Relaxed structures: K5Sr2Sb3

In K5Sr2Sb3, one K atom in 15 (12-fold site) was replaced by Rb or Ba. All runs used one cell of 30 atoms, in which the atoms and the lattice relaxed.

K5Sr2Sb3 (Fmmm), relaxed in PBE (VASP):
{"group": "Fmmm", "cell": {"a": 8.127, "b": 8.128, "c": 25.895}, "sites": [["K", "4b", 0, 0, 0.5], ["K", "16j", 0.25, 0.25, 0.0933], ["Sb", "4a", 0, 0, 0], ["Sb", "8i", 0, 0, 0.3184], ["Sr", "8f", 0.25, 0.25, 0.25]]}

Rb substituting for K (12-fold site) in K5Sr2Sb3 (Fmmm), 1 in 15, relaxed in PBE (VASP):
{"group": "Fmmm", "cell": {"a": 8.146, "b": 24.426, "c": 25.885}, "sites": [["K", "8h", 0, 0.168, 0], ["K", "16j", 0.25, 0.25, 0.0936], ["K", "32p", 0.2489, 0.0839, 0.0935], ["Rb", "4b", 0, 0, 0.5], ["Sb", "4a", 0, 0, 0], ["Sb", "8h", 0, 0.168, 0.5], ["Sb", "8i", 0, 0, 0.3186], ["Sb", "16m", 0, 0.1666, 0.1819], ["Sr", "8f", 0.25, 0.25, 0.25], ["Sr", "16k", 0.25, 0.0832, 0.25]]}

Ba substituting for K (12-fold site) in K5Sr2Sb3 (Fmmm), 1 in 15, spin-polarized, relaxed in PBE (VASP):
30
Lattice="5.7256 5.7256 0.0014 11.4594 -5.7338 0.0007 -2.8644 -2.8644 -13.197" pbc="T T T"
Sb 8.698 -8.473 -13.184
Ba 11.155 -6.017 -13.193
K 6.069 -5.836 -13.184
Sb 8.777 -3.072 -13.183
Sb 2.64 -2.66 -13.184
K 5.602 0.357 -13.184
K 5.513 -2.849 -10.759
K 8.588 -0.2 -10.758
K 11.572 -2.857 -10.657
K 2.855 0.135 -10.658
K 8.543 -5.561 -10.436
K 0.151 -2.894 -10.437
Sb 11.434 -5.738 -8.393
Sb 5.704 -0.035 -8.393
Sb 11.403 -0.008 -8.392
Sr 5.693 -2.881 -6.587
Sr 11.417 -2.883 -6.621
Sr 2.829 -0.021 -6.622
Sr 8.556 -0.019 -6.587
Sr 8.554 -5.744 -6.549
Sr 5.693 2.842 -6.548
Sb 2.843 -2.9 -4.78
Sb 8.538 -2.869 -4.779
Sb 14.297 -2.874 -4.773
K 11.404 -2.681 -2.739
K 3.031 -0.034 -2.74
K 14.448 0.012 -2.513
K 5.724 3.01 -2.514
K 5.723 -3.082 -2.416
K 8.356 0.011 -2.415
